Relaxed structures: In(101) on Ca-ended CaZrO3(010) (orthorhombic perovskite structure)

The metal film is strained to fit the substrate, and the learned potential PET-MAD placed it. DFT then relaxed the substrate's upper half and the film's two nearest planes, with the rest of the film rigid.

The strained film alone (40 In atoms), relaxed in r2SCAN+rVV10:
40
Lattice="0 5.7553 0 -16.6943 0 0 0 0 36.3695" pbc="T T F"
In -16.624 3.193 22.476
In -15.722 0.214 22.739
In -2.097 1.065 22.738
In -5.095 1.769 22.749
In -13.564 2.45 22.68
In -3.042 4.045 22.673
In -6.208 4.722 22.842
In -9.422 5.01 22.831
In -12.471 5.317 22.844
In -8.205 2.096 22.858
In -4.282 0.099 25.398
In -0.907 0.145 25.436
In -7.667 0.15 25.478
In -14.282 0.228 25.475
In -10.994 0.412 25.453
In -6.101 2.955 25.531
In -2.675 3.013 25.504
In -15.995 3.089 25.466
In -12.671 3.18 25.482
In -9.484 3.174 25.463
In -16.143 1.089 28.082
In -12.805 1.089 28.082
In -9.466 1.089 28.082
In -6.127 1.089 28.082
In -2.788 1.089 28.082
In -14.474 3.966 28.082
In -11.135 3.966 28.082
In -7.796 3.966 28.082
In -4.457 3.966 28.082
In -1.119 3.966 28.082
In -14.636 1.955 30.782
In -11.297 1.955 30.782
In -7.958 1.955 30.782
In -4.62 1.955 30.782
In -1.281 1.955 30.782
In -16.306 4.832 30.782
In -12.967 4.832 30.782
In -9.628 4.832 30.782
In -6.289 4.832 30.782
In -2.95 4.832 30.782

The substrate's slab alone (24 Ca, 72 O and 24 Zr atoms), relaxed in r2SCAN+rVV10:
120
Lattice="0 5.7553 0 -16.6943 0 0 0 0 36.3695" pbc="T T F"
O -14.985 1.121 5.5
O -9.42 1.121 5.5
O -3.855 1.121 5.5
O -15.621 3.999 5.5
O -10.056 3.999 5.5
O -4.491 3.999 5.5
Zr -16.565 0.012 5.963
Zr -11.001 0.012 5.963
Zr -5.436 0.012 5.963
Zr -14.04 2.889 5.963
Zr -8.476 2.889 5.963
Zr -2.911 2.889 5.963
O -12.33 1.574 6.319
O -6.766 1.574 6.319
O -1.201 1.574 6.319
O -12.711 4.452 6.319
O -7.146 4.452 6.319
O -1.581 4.452 6.319
Ca -13.755 0.254 7.749
Ca -8.19 0.254 7.749
Ca -2.625 0.254 7.749
Ca -11.286 3.131 7.749
Ca -5.721 3.131 7.749
Ca -0.157 3.131 7.749
O -14.546 2.656 7.872
O -8.982 2.656 7.872
O -3.417 2.656 7.872
O -16.06 5.534 7.872
O -10.495 5.534 7.872
O -4.93 5.534 7.872
O -12.247 1.706 9.384
O -6.682 1.706 9.384
O -1.117 1.706 9.384
O -12.795 4.584 9.385
O -7.23 4.584 9.385
O -1.665 4.584 9.385
Zr -13.91 2.863 9.888
Zr -8.345 2.863 9.888
Zr -2.78 2.863 9.888
Zr -11.132 5.741 9.888
Zr -5.567 5.741 9.888
Zr -0.002 5.741 9.888
O -15.04 1.181 10.366
O -9.476 1.181 10.366
O -3.911 1.181 10.366
O -15.566 4.059 10.365
O -10.001 4.059 10.365
O -4.437 4.059 10.365
O -11.734 0.242 11.867
O -6.17 0.242 11.867
O -0.605 0.242 11.867
Ca -16.618 2.578 11.867
Ca -11.053 2.578 11.867
Ca -5.488 2.578 11.867
O -13.307 3.12 11.867
O -7.742 3.12 11.867
O -2.177 3.12 11.867
Ca -13.988 5.455 11.867
Ca -8.423 5.455 11.867
Ca -2.859 5.455 11.867
O -15.007 1.149 13.403
O -9.443 1.149 13.403
O -3.878 1.149 13.403
O -15.599 4.026 13.403
O -10.034 4.026 13.403
O -4.469 4.026 13.403
Zr -16.691 0.002 13.873
Zr -11.126 0.002 13.873
Zr -5.561 0.002 13.873
Zr -13.915 2.88 13.874
Zr -8.351 2.88 13.874
Zr -2.786 2.88 13.874
O -12.226 1.727 14.332
O -6.661 1.727 14.332
O -1.097 1.727 14.332
O -12.815 4.605 14.332
O -7.251 4.605 14.332
O -1.686 4.605 14.332
Ca -13.844 0.304 15.855
Ca -8.279 0.304 15.855
Ca -2.714 0.304 15.855
O -14.512 2.634 15.861
O -8.947 2.634 15.861
O -3.382 2.634 15.861
Ca -11.198 3.182 15.856
Ca -5.633 3.182 15.856
Ca -0.068 3.182 15.856
O -16.095 5.512 15.861
O -10.53 5.512 15.861
O -4.966 5.512 15.861
O -12.169 1.801 17.47
O -6.604 1.801 17.47
O -1.04 1.801 17.47
O -12.873 4.679 17.47
O -7.308 4.679 17.47
O -1.744 4.679 17.47
Zr -13.931 2.861 17.902
Zr -8.366 2.861 17.902
Zr -2.801 2.861 17.902
Zr -16.676 5.738 17.902
Zr -11.111 5.738 17.902
Zr -5.546 5.738 17.902
O -14.953 1.105 18.322
O -9.388 1.105 18.322
O -3.823 1.105 18.322
O -15.654 3.982 18.322
O -10.09 3.982 18.322
O -4.525 3.982 18.322
Ca -11.264 2.521 19.669
Ca -5.7 2.521 19.669
Ca -0.135 2.521 19.669
Ca -13.778 5.399 19.669
Ca -8.213 5.399 19.669
Ca -2.648 5.399 19.669
O -11.671 0.296 19.832
O -6.106 0.296 19.832
O -0.542 0.296 19.832
O -13.371 3.173 19.832
O -7.806 3.173 19.832
O -2.242 3.173 19.832

The strained film alone (40 In atoms), relaxed in r2SCAN+rVV10:
40
Lattice="0 5.7553 0 -16.6943 0 0 0 0 36.3695" pbc="T T F"
In -14.795 1.603 21.924
In -11.456 1.603 21.924
In -8.117 1.603 21.924
In -4.778 1.603 21.924
In -1.44 1.603 21.924
In -16.464 4.481 21.924
In -13.126 4.481 21.924
In -9.787 4.481 21.924
In -6.448 4.481 21.924
In -3.109 4.481 21.924
In -16.515 2.555 24.585
In -13.176 2.555 24.585
In -9.837 2.555 24.585
In -6.498 2.555 24.585
In -3.159 2.555 24.585
In -14.845 5.432 24.585
In -11.506 5.432 24.585
In -8.168 5.432 24.585
In -4.829 5.432 24.585
In -1.49 5.432 24.585
In -16.677 0.509 27.196
In -13.338 0.509 27.196
In -9.999 0.509 27.196
In -6.66 0.509 27.196
In -3.321 0.509 27.196
In -15.007 3.386 27.196
In -11.668 3.386 27.196
In -8.329 3.386 27.196
In -4.99 3.386 27.196
In -1.652 3.386 27.196
In -15.169 1.375 29.895
In -11.83 1.375 29.895
In -8.492 1.375 29.895
In -5.153 1.375 29.895
In -1.814 1.375 29.895
In -13.5 4.252 29.895
In -10.161 4.252 29.895
In -6.822 4.252 29.895
In -3.483 4.252 29.895
In -0.144 4.252 29.895
